Relaxed structures from a DFT study of N on O's site in amorphous In-Ga oxide (In:Ga = 1:5)

They can include metastable forms and reference structures, such as a clean host or a free molecule. Learned potentials proposed many of the starting structures, and made any amorphous part.

A periodic cell (Ga60In12NO107, charge +1), relaxed in r2SCAN:
180
Lattice="12.9709 0 0 0 12.9709 0 0 0 12.9709" pbc="T T T"
O 8.381 0.267 0.025
O 5.835 1.772 0.027
O 7.518 8.233 0.147
Ga 6.529 12.892 0.068
O 9.217 10.669 0.204
O 12.689 9.314 0.34
Ga 0.148 3.102 0.371
O 6.199 5.27 0.359
O 12.841 6.218 0.405
Ga 11.775 7.701 0.359
Ga 3.984 1.183 0.468
O 2.48 7.551 0.493
O 12.874 11.802 0.46
Ga 9.038 1.952 0.585
Ga 4.628 6.267 0.59
Ga 0.866 0.34 0.723
O 10.202 5.506 0.667
O 1.629 4.179 0.813
O 7.98 3.385 1.024
O 2.659 12.909 1.004
In 5.91 3.434 1.461
O 11.875 3.732 1.612
Ga 5.187 10.896 1.556
O 5.283 12.793 1.65
O 0.277 1.67 1.805
O 3.895 2.349 1.934
Ga 12.896 10.449 1.904
Ga 11.919 5.555 2
O 3.49 10.314 2.007
Ga 9.537 10.689 1.992
O 4.26 4.99 2.122
O 5.014 7.458 2.095
Ga 2.776 3.821 2.238
In 8.965 4.812 2.18
O 11.299 7.498 2.164
O 9.838 1.795 2.257
In 7.042 8.223 2.257
In 2.778 8.358 2.437
Ga 2.688 11.892 2.609
Ga 11.672 2.177 2.671
O 11.236 10.76 2.676
O 8.316 6.691 2.801
O 0.862 9.1 2.84
O 6.317 10.161 2.779
O 8.939 9.196 2.859
O 0.891 11.812 2.879
O 8.672 12.049 2.961
O 0.399 6.109 3.149
O 6.363 2.396 3.214
In 4.97 0.965 3.532
O 11.434 0.491 3.579
O 10.644 5.367 3.55
Ga 4.773 6.309 3.64
Ga 9.854 7.6 3.568
Ga 9.6 0.527 3.733
Ga 12.785 7.815 3.684
O 3.058 6.945 3.911
Ga 7.293 11.216 3.923
O 2.136 3.988 3.995
O 7.944 4.481 4.03
O 3.502 12.539 4.086
Ga 0.074 12.901 4.144
O 12.108 2.939 4.336
O 1.288 1.221 4.523
O 6.266 7.417 4.519
O 11.29 8.449 4.545
Ga 1.603 5.841 4.625
O 6.309 12.61 4.64
Ga 7.293 2.951 4.67
In 10.813 10.454 4.731
O 8.692 1.67 4.875
O 5.157 5.003 4.882
Ga 7.57 6.087 4.876
O 3.912 2.075 5.049
Ga 11.345 4.467 4.968
Ga 0.861 2.955 5.098
O 9.066 7.162 5.32
O 0.79 7.428 5.311
O 7.889 10.233 5.34
O 12.402 11.721 5.441
Ga 3.864 3.843 5.489
Ga 2.831 0.614 5.569
O 9.753 12.296 5.568
O 0.083 4.848 5.709
O 2.133 10.151 6.085
O 2.664 5.252 6.174
O 6.665 2.308 6.326
In 6.712 8.737 6.256
Ga 5.715 12.059 6.317
Ga 8.01 0.979 6.447
O 5.237 10.284 6.356
O 10.375 4.26 6.565
O 7.763 5.424 6.638
Ga 1.447 8.403 6.689
O 10.311 9.917 6.672
Ga 0.728 11.181 6.725
O 1.651 12.795 6.737
O 1.574 2.642 6.841
O 4.277 0.065 6.871
Ga 9.537 6.068 6.874
Ga 8.729 10.976 6.933
Ga 11.08 12.684 6.866
O 11.656 1.483 7.009
O 11.3 6.776 6.977
In 4.191 6.335 7.159
O 3.231 8.174 7.236
Ga 3.642 9.983 7.183
O 7.333 12.414 7.197
Ga 12.832 5.815 7.294
Ga 11.351 8.57 7.333
O 12.968 9.492 7.299
O 4.424 3.901 7.363
Ga 10.478 2.743 7.646
O 5.918 7.342 7.584
O 9.002 1.559 7.886
Ga 5.881 2.939 7.904
O 7.764 9.724 7.942
In 0.596 1.082 8.025
O 12.503 12.071 8.026
O 0.906 7.12 8.081
In 2.303 4.062 8.2
O 9.857 11.977 8.251
O 0.1 4.573 8.637
In 7.179 6.055 8.61
Ga 3.934 0.313 8.675
O 9.159 6.652 8.658
O 7.142 3.935 8.838
N 3.267 10.888 8.782
O 3.299 5.772 8.995
O 5.193 1.643 9.079
O 11.063 8.742 9.176
In 11.514 10.793 9.306
Ga 8.873 0.273 9.385
O 2.312 0.776 9.354
O 4.43 11.613 9.386
O 10.322 3.128 9.471
Ga 1.977 6.878 9.574
Ga 7.687 10.041 9.703
O 12.879 1.767 9.854
Ga 8.492 3.208 9.89
Ga 10.108 7.438 10.123
O 2.268 3.512 10.215
Ga 2.238 10.269 10.193
O 7.719 1.585 10.32
Ga 12.621 5.029 10.376
O 8.218 11.694 10.393
O 2.402 8.403 10.473
O 6.064 9.617 10.516
O 0.484 10.663 10.491
O 6.579 6.462 10.598
O 8.518 8.645 10.649
O 10.266 0.463 10.667
O 10.945 5.795 10.668
Ga 1.662 1.814 10.76
Ga 11.311 2.064 10.807
Ga 5.894 1.722 10.861
O 1.051 6.072 10.978
O 5.501 3.62 11.05
Ga 5.094 11.081 11.202
O 8.488 4.455 11.261
O 10.89 10.934 11.278
Ga 3.673 3.813 11.374
O 5.545 12.905 11.388
Ga 6.499 8.076 11.525
Ga 6.745 4.93 11.618
O 12.26 3.767 11.688
O 3.388 10.399 11.742
Ga 9.457 12.08 11.81
O 3.34 2.002 11.914
O 10.529 8.017 12.045
Ga 10.289 4.587 12.072
Ga 3.286 8.543 12.088
Ga 12.519 10.642 12.058
O 0.658 1.542 12.305
O 10.195 2.629 12.291
O 3.448 5.369 12.33
O 4.891 7.782 12.389
Ga 9.046 8.979 12.432
Ga 1.62 5.902 12.801
O 6.042 10.978 12.921

A periodic cell (Ga60In12NO107, charge +1), relaxed in HSE06:
180
Lattice="12.9709 0 0 0 12.9709 0 0 0 12.9709" pbc="T T T"
O 8.367 0.278 0.019
O 5.823 1.779 0.03
O 7.517 8.245 0.128
Ga 6.515 12.907 0.069
O 9.228 10.674 0.206
O 6.189 5.235 0.331
Ga 0.146 3.095 0.371
O 12.844 6.224 0.419
Ga 11.755 7.688 0.364
O 12.642 9.314 0.352
Ga 3.976 1.193 0.477
O 2.496 7.546 0.499
O 12.908 11.784 0.465
Ga 9.043 1.954 0.591
Ga 4.634 6.245 0.585
Ga 0.871 0.338 0.715
O 10.2 5.489 0.67
O 1.623 4.174 0.816
O 2.658 12.911 1.012
O 7.992 3.375 1.074
In 5.916 3.426 1.46
O 11.884 3.723 1.613
Ga 5.19 10.909 1.565
O 5.279 12.8 1.654
O 0.264 1.652 1.797
O 3.889 2.347 1.941
Ga 12.891 10.447 1.911
Ga 11.929 5.544 2.008
O 3.502 10.315 2.031
Ga 9.541 10.685 1.997
O 4.259 4.983 2.092
O 5.055 7.431 2.089
O 9.866 1.75 2.24
Ga 2.781 3.827 2.235
In 8.975 4.82 2.193
O 11.292 7.476 2.165
In 7.055 8.218 2.227
In 2.785 8.359 2.432
Ga 2.683 11.891 2.611
Ga 11.68 2.176 2.682
O 11.236 10.773 2.686
O 8.305 6.686 2.806
O 0.869 9.091 2.816
O 8.941 9.178 2.825
O 6.332 10.151 2.756
O 0.89 11.802 2.896
O 8.675 12.033 2.972
O 6.344 2.398 3.215
O 0.402 6.11 3.157
In 4.956 0.975 3.536
O 10.662 5.338 3.539
O 11.437 0.512 3.626
Ga 4.796 6.297 3.634
Ga 9.861 7.61 3.556
Ga 9.601 0.515 3.728
Ga 12.798 7.815 3.679
O 3.081 6.941 3.881
Ga 7.286 11.205 3.919
O 2.139 3.997 3.99
O 7.99 4.471 4.05
O 3.491 12.557 4.079
Ga 0.081 12.906 4.148
O 12.138 2.952 4.337
O 1.292 1.222 4.537
O 11.306 8.468 4.514
Ga 1.625 5.852 4.62
O 6.267 7.397 4.556
O 6.277 12.587 4.619
Ga 7.284 2.957 4.657
In 10.859 10.461 4.746
O 5.206 4.927 4.784
O 8.662 1.64 4.857
Ga 7.596 6.088 4.869
Ga 11.37 4.472 4.968
O 3.907 2.079 5.071
Ga 0.888 2.964 5.091
O 9.113 7.128 5.29
O 0.827 7.45 5.29
O 7.849 10.219 5.341
Ga 3.904 3.857 5.49
O 12.416 11.732 5.452
Ga 2.832 0.611 5.574
O 9.766 12.267 5.569
O 0.099 4.875 5.714
O 2.127 10.171 6.109
O 2.714 5.273 6.152
O 6.671 2.329 6.328
In 6.664 8.742 6.263
Ga 5.712 12.052 6.304
Ga 7.998 0.989 6.445
O 5.215 10.286 6.373
O 10.403 4.266 6.567
O 7.788 5.451 6.642
Ga 1.441 8.419 6.686
O 10.294 9.893 6.654
Ga 0.725 11.197 6.743
O 1.647 12.812 6.753
O 4.27 0.042 6.876
O 1.553 2.667 6.853
Ga 9.557 6.077 6.867
Ga 8.724 10.963 6.911
Ga 11.071 12.682 6.876
O 11.649 1.475 7.025
O 11.31 6.794 6.992
In 4.155 6.369 7.22
Ga 3.625 10.007 7.208
O 7.333 12.414 7.164
Ga 12.831 5.821 7.301
O 3.216 8.199 7.251
O 12.962 9.499 7.288
O 4.434 3.926 7.367
Ga 11.35 8.583 7.354
Ga 10.475 2.744 7.639
O 5.91 7.321 7.583
O 9.007 1.551 7.873
Ga 5.882 2.954 7.904
O 7.744 9.734 7.935
In 0.589 1.093 8.026
O 12.495 12.069 8.036
O 0.902 7.133 8.076
In 2.305 4.06 8.201
O 9.854 11.966 8.247
In 7.202 6.063 8.596
Ga 3.928 0.319 8.673
O 0.11 4.6 8.652
O 9.172 6.668 8.654
O 7.146 3.947 8.833
N 3.274 10.876 8.823
O 3.253 5.773 9.004
O 5.189 1.647 9.063
O 11.065 8.764 9.191
O 2.308 0.788 9.346
In 11.51 10.811 9.326
Ga 8.877 0.27 9.376
O 4.394 11.621 9.405
O 10.31 3.124 9.46
Ga 1.934 6.879 9.587
Ga 7.684 10.047 9.695
O 12.872 1.76 9.856
Ga 8.486 3.206 9.886
Ga 10.109 7.447 10.126
O 2.278 3.499 10.203
Ga 2.23 10.257 10.217
O 7.709 1.585 10.291
Ga 12.605 5.025 10.389
O 8.222 11.696 10.385
O 2.391 8.392 10.486
O 6.071 9.628 10.526
O 0.478 10.647 10.509
O 6.597 6.464 10.581
O 8.523 8.662 10.641
O 10.251 0.474 10.666
O 10.932 5.793 10.676
Ga 5.891 1.718 10.843
Ga 1.656 1.815 10.756
Ga 11.301 2.07 10.8
O 5.488 3.609 11.031
O 1.03 6.07 10.993
Ga 5.088 11.086 11.208
O 8.471 4.436 11.264
O 10.896 10.968 11.285
Ga 3.665 3.804 11.377
O 5.541 12.914 11.387
Ga 6.499 8.073 11.514
Ga 6.729 4.923 11.589
O 12.253 3.755 11.686
O 3.395 10.376 11.75
Ga 9.441 12.092 11.81
O 3.327 2.005 11.925
O 10.514 8.013 12.049
Ga 10.268 4.583 12.074
Ga 3.297 8.522 12.085
Ga 12.511 10.637 12.07
O 0.662 1.541 12.304
O 10.183 2.632 12.283
O 3.437 5.358 12.327
O 4.896 7.752 12.372
Ga 9.042 8.995 12.422
Ga 1.618 5.898 12.811
O 6.026 11.001 12.923

A periodic cell (Ga60In12NO107, net moment 1 μB), relaxed in r2SCAN:
180
Lattice="12.9709 0 0 0 12.9709 0 0 0 12.9709" pbc="T T T"
O 8.411 0.267 0.039
O 5.844 1.761 0.052
O 7.522 8.244 0.132
O 5.84 10.96 0.081
O 9.193 10.676 0.218
Ga 6.55 12.833 0.176
Ga 0.235 3.05 0.346
O 12.834 6.219 0.321
Ga 11.849 7.764 0.331
Ga 3.989 1.25 0.353
O 6.262 5.265 0.367
O 2.422 7.557 0.383
O 12.76 9.365 0.356
Ga 9.09 1.945 0.583
Ga 4.686 6.246 0.558
O 0.073 11.855 0.567
O 10.221 5.448 0.665
O 2.933 12.82 0.733
Ga 1.19 0.316 0.8
O 1.667 4.201 0.777
O 7.998 3.341 1.058
In 5.924 3.412 1.473
O 11.936 3.653 1.547
Ga 5.002 10.996 1.717
O 0.449 1.641 1.84
O 5.534 12.782 1.835
O 3.876 2.334 1.893
Ga 11.885 5.495 1.892
Ga 0.019 10.5 1.944
Ga 9.576 10.707 2.003
O 4.315 4.957 2.134
O 5.01 7.438 2.063
O 11.299 7.476 2.111
O 9.918 1.751 2.23
Ga 2.791 3.809 2.209
In 8.925 4.83 2.171
In 7.015 8.293 2.24
In 2.756 8.248 2.325
O 3.473 10.22 2.424
Ga 11.768 2.104 2.617
O 11.284 10.738 2.675
O 8.292 6.719 2.773
O 0.884 9.062 2.843
O 8.929 9.205 2.809
O 6.276 10.189 2.823
O 0.378 6.038 3.034
O 1.006 11.751 3.046
O 8.706 12.051 2.98
O 6.261 2.439 3.274
O 11.496 0.427 3.537
In 4.889 0.936 3.503
O 10.633 5.281 3.472
Ga 9.841 7.651 3.512
Ga 4.771 6.312 3.621
Ga 12.749 7.748 3.577
Ga 9.659 0.52 3.734
O 3.015 6.857 3.816
Ga 2.558 11.091 3.804
Ga 7.275 11.268 3.919
O 2.133 3.946 3.961
O 7.851 4.504 4.013
Ga 0.129 12.912 4.193
O 12.102 2.873 4.305
O 3.579 12.501 4.345
Ga 1.578 5.753 4.522
O 6.258 7.446 4.507
O 11.298 8.444 4.473
O 1.336 1.224 4.585
Ga 7.292 2.932 4.671
O 6.358 12.688 4.695
O 8.727 1.692 4.845
Ga 7.588 6.137 4.847
In 10.968 10.463 4.756
Ga 11.307 4.398 4.907
O 5.056 5.141 5.029
O 3.952 2.079 5.077
Ga 0.843 2.936 5.11
O 0.716 7.282 5.202
O 9.126 7.136 5.26
O 7.846 10.262 5.348
O 2.183 10.295 5.429
Ga 3.837 3.828 5.514
O 12.445 11.781 5.54
O 9.776 12.32 5.579
Ga 2.876 0.68 5.702
O 0.037 4.78 5.669
O 2.595 5.202 6.16
In 6.67 8.789 6.271
Ga 5.727 12.134 6.35
Ga 8.059 0.955 6.414
O 6.711 2.303 6.351
O 5.208 10.354 6.367
O 10.356 4.255 6.528
Ga 1.396 8.246 6.541
O 7.762 5.507 6.629
O 10.286 9.882 6.626
O 3.223 8.176 6.728
O 1.595 2.635 6.842
Ga 3.497 10.006 6.789
O 1.682 12.8 6.788
Ga 9.552 6.095 6.856
O 0.01 9.417 6.889
Ga 8.744 10.973 6.922
Ga 0.832 11.145 6.871
Ga 11.128 12.665 6.879
O 4.303 0.067 7.035
O 11.686 1.483 7.021
In 4.218 6.327 6.977
O 11.313 6.788 7.001
Ga 12.831 5.784 7.237
O 7.362 12.426 7.232
Ga 11.371 8.596 7.328
O 4.421 3.843 7.375
Ga 10.491 2.744 7.624
O 5.872 7.389 7.585
O 9.037 1.55 7.865
Ga 5.895 2.905 7.929
In 0.606 1.095 8.047
O 0.931 7.116 8.003
O 7.748 9.75 7.956
N 2.235 10.481 8.118
O 12.52 12.049 8.077
In 2.326 4.083 8.182
O 9.889 11.959 8.249
O 0.118 4.588 8.609
In 7.175 6.109 8.596
O 9.171 6.714 8.641
O 7.164 3.968 8.805
Ga 3.977 0.26 8.855
O 3.341 5.846 8.864
O 5.25 1.619 9.153
O 11.163 8.808 9.173
O 2.331 0.904 9.318
Ga 8.905 0.278 9.373
O 10.342 3.155 9.443
In 11.538 10.886 9.447
Ga 2.035 6.943 9.497
Ga 7.684 10.082 9.722
O 4.016 11.617 9.739
O 12.898 1.795 9.878
Ga 8.512 3.247 9.863
Ga 2.414 10.461 10.035
Ga 10.148 7.492 10.105
O 2.266 3.619 10.213
O 7.786 1.617 10.316
O 2.594 8.49 10.257
Ga 12.67 5.066 10.352
O 8.307 11.7 10.398
O 0.609 10.77 10.52
O 10.315 0.459 10.638
O 10.989 5.835 10.635
O 6.628 6.509 10.601
O 8.58 8.702 10.633
O 6.081 9.698 10.582
Ga 1.701 1.88 10.757
Ga 11.315 2.078 10.781
Ga 5.975 1.712 10.92
O 1.097 6.159 10.912
O 5.592 3.651 11.049
O 8.544 4.486 11.244
Ga 3.753 3.868 11.294
Ga 4.996 11.124 11.313
O 11.018 11.013 11.427
O 5.735 12.876 11.424
Ga 6.475 8.124 11.536
Ga 6.812 4.971 11.617
O 12.301 3.798 11.665
O 3.446 2.074 11.777
O 3.31 10.346 11.824
Ga 9.5 12.099 11.84
Ga 10.355 4.594 12.037
O 10.553 8.031 12.049
Ga 3.267 8.523 11.978
Ga 12.725 10.752 12.112
O 0.797 1.534 12.338
O 10.221 2.633 12.264
O 3.492 5.374 12.312
O 4.873 7.758 12.361
Ga 9.063 8.988 12.436
Ga 1.63 5.896 12.744

A periodic cell (Ga60In12NO107, net moment 1 μB), relaxed in HSE06:
180
Lattice="12.9709 0 0 0 12.9709 0 0 0 12.9709" pbc="T T T"
O 8.4 0.274 0.035
O 5.832 1.769 0.053
O 7.518 8.26 0.122
O 5.829 10.987 0.082
O 9.215 10.681 0.215
Ga 6.537 12.85 0.176
Ga 0.237 3.05 0.35
O 6.255 5.232 0.347
O 12.836 6.226 0.333
Ga 11.831 7.754 0.338
Ga 3.979 1.268 0.354
O 2.433 7.558 0.386
O 12.715 9.367 0.367
Ga 9.097 1.944 0.588
Ga 4.696 6.229 0.561
O 0.098 11.838 0.568
O 10.221 5.432 0.668
O 2.928 12.838 0.722
Ga 1.186 0.318 0.781
O 1.663 4.204 0.788
O 8.011 3.326 1.112
In 5.934 3.401 1.475
O 11.942 3.643 1.548
Ga 5.011 11.003 1.725
O 0.437 1.625 1.828
O 5.53 12.789 1.842
O 3.875 2.34 1.894
Ga 11.884 5.482 1.896
Ga 0.01 10.499 1.95
Ga 9.579 10.708 2.005
O 4.329 4.954 2.133
O 5.034 7.425 2.059
O 11.289 7.458 2.116
O 9.945 1.703 2.213
Ga 2.802 3.819 2.21
In 8.927 4.842 2.179
In 7.023 8.29 2.225
In 2.757 8.257 2.318
O 3.487 10.217 2.439
Ga 11.777 2.099 2.625
O 11.28 10.755 2.687
O 8.291 6.723 2.768
O 0.884 9.052 2.819
O 8.93 9.199 2.784
O 6.29 10.183 2.807
O 0.365 6.034 3.046
O 8.707 12.039 2.991
O 0.996 11.735 3.068
O 6.236 2.45 3.287
In 4.885 0.939 3.508
O 10.635 5.24 3.46
Ga 9.845 7.666 3.502
O 11.502 0.443 3.581
Ga 4.777 6.318 3.621
Ga 12.752 7.747 3.571
Ga 9.664 0.506 3.732
O 3.018 6.858 3.787
Ga 2.56 11.095 3.805
Ga 7.273 11.258 3.921
O 2.138 3.954 3.959
O 7.847 4.506 4.017
Ga 0.136 12.912 4.207
O 12.124 2.882 4.306
O 3.568 12.515 4.334
O 11.306 8.466 4.447
Ga 1.581 5.761 4.52
O 6.271 7.444 4.523
O 1.337 1.226 4.595
Ga 7.295 2.93 4.663
O 6.334 12.664 4.684
O 8.709 1.666 4.833
Ga 7.606 6.143 4.846
In 10.995 10.469 4.769
Ga 11.32 4.398 4.906
O 5.04 5.156 5.032
O 3.944 2.082 5.087
Ga 0.858 2.943 5.108
O 9.166 7.104 5.234
O 0.733 7.298 5.187
O 7.829 10.25 5.351
O 2.189 10.312 5.435
Ga 3.84 3.834 5.517
O 12.454 11.782 5.555
O 9.79 12.296 5.582
Ga 2.876 0.675 5.702
O 0.038 4.797 5.671
O 2.596 5.206 6.156
In 6.648 8.795 6.279
Ga 5.726 12.126 6.346
Ga 8.053 0.964 6.418
O 6.721 2.318 6.352
O 5.201 10.351 6.377
O 10.374 4.254 6.53
Ga 1.39 8.24 6.546
O 7.785 5.53 6.631
O 10.287 9.869 6.619
O 3.215 8.175 6.722
Ga 3.491 9.999 6.785
O 1.678 12.813 6.796
O 1.573 2.653 6.852
Ga 9.569 6.102 6.853
O 0.021 9.421 6.902
Ga 8.749 10.967 6.91
Ga 0.84 11.152 6.884
Ga 11.129 12.658 6.888
O 4.299 0.048 7.035
O 11.683 1.472 7.037
In 4.207 6.332 6.98
O 11.321 6.801 7.012
Ga 12.826 5.782 7.244
O 7.366 12.425 7.207
Ga 11.38 8.606 7.341
O 4.416 3.848 7.375
Ga 10.493 2.742 7.622
O 5.873 7.37 7.572
O 9.044 1.545 7.857
Ga 5.889 2.914 7.928
In 0.604 1.101 8.048
O 0.927 7.115 8.004
O 7.739 9.762 7.952
N 2.244 10.478 8.128
O 12.521 12.043 8.087
In 2.324 4.089 8.177
O 9.894 11.952 8.25
O 0.12 4.606 8.623
In 7.19 6.117 8.586
O 9.178 6.722 8.64
O 7.161 3.979 8.798
O 3.322 5.85 8.85
Ga 3.965 0.258 8.851
O 5.242 1.618 9.139
O 11.166 8.82 9.18
O 2.324 0.908 9.318
Ga 8.913 0.277 9.368
O 10.331 3.151 9.437
Ga 2.021 6.938 9.501
In 11.55 10.886 9.453
Ga 7.686 10.086 9.718
O 4.001 11.626 9.753
O 12.892 1.793 9.876
Ga 8.505 3.247 9.856
Ga 2.413 10.451 10.049
Ga 10.148 7.499 10.107
O 2.278 3.615 10.196
O 7.775 1.618 10.289
O 2.589 8.478 10.263
Ga 12.66 5.07 10.362
O 8.309 11.703 10.391
O 0.611 10.749 10.535
O 10.3 0.474 10.643
O 10.981 5.836 10.644
O 6.645 6.511 10.59
O 8.587 8.714 10.628
O 6.09 9.704 10.59
Ga 1.696 1.889 10.75
Ga 11.309 2.086 10.777
Ga 5.972 1.709 10.9
O 1.096 6.15 10.92
O 5.581 3.644 11.03
O 8.531 4.468 11.247
Ga 3.747 3.869 11.293
Ga 4.995 11.13 11.313
O 11.026 11.045 11.419
O 5.728 12.889 11.425
Ga 6.475 8.122 11.53
Ga 6.798 4.964 11.594
O 12.293 3.795 11.664
O 3.429 2.089 11.785
O 3.325 10.324 11.819
Ga 9.491 12.108 11.835
Ga 10.344 4.59 12.038
Ga 3.28 8.505 11.973
O 10.541 8.029 12.054
Ga 12.715 10.743 12.119
O 0.795 1.543 12.332
O 10.214 2.637 12.262
O 3.486 5.364 12.323
O 4.879 7.732 12.35
Ga 9.059 8.999 12.43
Ga 1.628 5.898 12.754

A periodic cell (Ga60In12NO107, charge -1), relaxed in r2SCAN:
180
Lattice="12.9709 0 0 0 12.9709 0 0 0 12.9709" pbc="T T T"
O 8.467 0.304 -0.001
O 7.558 8.237 0.097
Ga 6.608 12.874 0.096
Ga 0.206 3.123 0.336
O 6.271 5.231 0.348
Ga 11.86 7.784 0.342
O 12.836 9.363 0.342
O 9.327 10.686 0.257
Ga 3.995 1.107 0.382
O 12.867 6.252 0.375
O 2.484 7.553 0.442
Ga 9.123 1.979 0.541
O 12.896 11.873 0.537
O 10.209 5.464 0.635
Ga 4.702 6.213 0.563
O 2.74 12.803 0.594
Ga 1.045 0.348 0.735
O 1.659 4.217 0.82
O 8.003 3.352 0.998
Ga 4.917 10.881 1.33
In 5.93 3.378 1.445
O 11.926 3.706 1.556
O 5.233 12.773 1.572
O 0.397 1.662 1.835
O 3.861 2.287 1.877
Ga 11.853 5.54 1.912
Ga 0.003 10.495 1.924
O 5.011 7.41 2.049
In 8.894 4.833 2.139
O 4.351 4.904 2.149
O 11.281 7.476 2.102
Ga 9.592 10.711 2.074
O 9.89 1.806 2.215
Ga 2.804 3.78 2.229
In 6.998 8.305 2.197
In 2.731 8.279 2.384
O 3.467 10.214 2.404
Ga 11.726 2.148 2.606
O 6.207 10.218 2.636
O 8.274 6.722 2.728
O 11.306 10.67 2.747
O 8.899 9.197 2.801
O 0.824 9.046 2.907
O 0.97 11.78 2.986
O 8.673 12.071 2.97
O 0.336 6.024 3.143
O 6.299 2.326 3.197
In 4.858 0.897 3.424
O 11.451 0.434 3.475
O 10.584 5.265 3.474
Ga 9.8 7.633 3.483
Ga 4.765 6.293 3.614
Ga 9.618 0.551 3.718
Ga 12.78 7.699 3.706
Ga 2.567 11.162 3.702
O 2.986 6.797 3.767
Ga 7.184 11.236 3.814
O 7.687 4.515 3.927
O 2.152 3.946 3.989
Ga 0.113 0.018 4.107
O 12.09 2.873 4.306
O 3.542 12.559 4.321
O 6.232 7.437 4.495
O 11.261 8.286 4.505
O 1.329 1.258 4.583
Ga 7.234 2.916 4.639
Ga 1.598 5.757 4.589
O 6.298 12.667 4.603
O 8.738 1.796 4.791
Ga 7.54 6.115 4.849
In 11.326 10.301 4.825
Ga 11.305 4.405 4.908
O 3.992 2.075 5.091
Ga 0.832 2.961 5.138
O 5.013 5.153 5.06
O 9.073 7.119 5.247
O 7.757 10.295 5.284
O 2.153 10.4 5.31
O 0.744 7.249 5.437
O 12.419 11.935 5.52
Ga 3.823 3.814 5.562
Ga 2.876 0.706 5.708
O 0.029 4.767 5.684
O 9.641 12.544 5.679
O 2.582 5.197 6.208
O 6.72 2.257 6.329
In 6.649 8.808 6.254
O 5.212 10.388 6.335
Ga 5.731 12.172 6.307
Ga 8.181 0.949 6.37
O 3.294 8.17 6.405
O 10.333 4.264 6.512
O 12.772 9.496 6.543
O 10.198 9.924 6.508
O 7.759 5.445 6.606
Ga 3.483 10.02 6.629
Ga 1.431 8.461 6.739
Ga 9.547 6.087 6.834
Ga 8.701 11.034 6.822
Ga 0.847 11.183 6.816
O 1.694 12.834 6.803
O 1.627 2.661 6.86
In 4.207 6.397 6.936
Ga 11.116 12.728 6.862
O 11.704 1.531 7.033
O 11.297 6.813 7.012
Ga 12.946 5.989 7.14
O 4.282 12.969 7.084
O 7.346 12.466 7.197
Ga 11.275 8.63 7.267
O 4.417 3.841 7.417
Ga 10.504 2.784 7.632
O 5.902 7.39 7.574
O 9.043 1.595 7.887
Ga 5.88 2.842 7.903
O 7.761 9.793 7.914
N 2.07 10.107 7.87
In 0.63 1.123 8.044
O 12.524 12.065 8.046
O 0.903 7.331 8.149
In 2.322 4.168 8.209
O 9.889 11.974 8.235
O 0.191 4.769 8.56
In 7.165 6.057 8.556
O 9.146 6.735 8.602
O 7.148 3.918 8.791
Ga 3.95 0.155 8.919
O 3.324 5.991 8.852
O 5.219 1.56 9.144
O 11.12 8.864 9.104
Ga 8.919 0.281 9.37
O 2.313 0.819 9.387
In 11.497 10.934 9.4
O 10.36 3.182 9.451
Ga 2.081 7.099 9.589
Ga 7.717 10.084 9.686
Ga 2.275 10.395 9.684
O 12.922 1.885 9.837
Ga 8.517 3.219 9.831
O 3.85 11.465 9.885
Ga 10.138 7.525 10.058
O 2.298 3.615 10.214
O 7.784 1.596 10.316
Ga 12.701 5.172 10.31
O 8.323 11.699 10.403
O 2.663 8.664 10.451
O 6.098 9.651 10.519
O 0.62 10.773 10.481
O 10.348 0.464 10.623
O 10.998 5.898 10.594
O 6.699 6.471 10.569
O 8.609 8.719 10.624
Ga 1.709 1.884 10.78
Ga 11.351 2.092 10.771
Ga 5.96 1.718 10.895
O 1.131 6.247 10.949
O 5.578 3.646 11.024
O 8.564 4.45 11.223
Ga 3.75 3.833 11.347
Ga 5.11 11.071 11.345
O 11.025 10.993 11.379
O 5.625 12.889 11.372
Ga 6.529 8.084 11.494
O 12.322 3.914 11.64
Ga 6.83 4.941 11.601
Ga 9.534 12.096 11.847
O 3.399 2.066 11.857
Ga 10.386 4.627 11.999
O 10.597 8.079 12.036
Ga 12.722 10.738 12.076
Ga 3.391 8.606 12.151
O 0.654 1.592 12.296
O 10.302 2.653 12.262
O 3.483 5.342 12.349
O 4.931 7.638 12.287
Ga 9.096 9.021 12.443
O 3.878 10.301 12.607
Ga 1.653 5.921 12.779
O 5.88 1.763 12.963
O 6.289 11.03 12.96
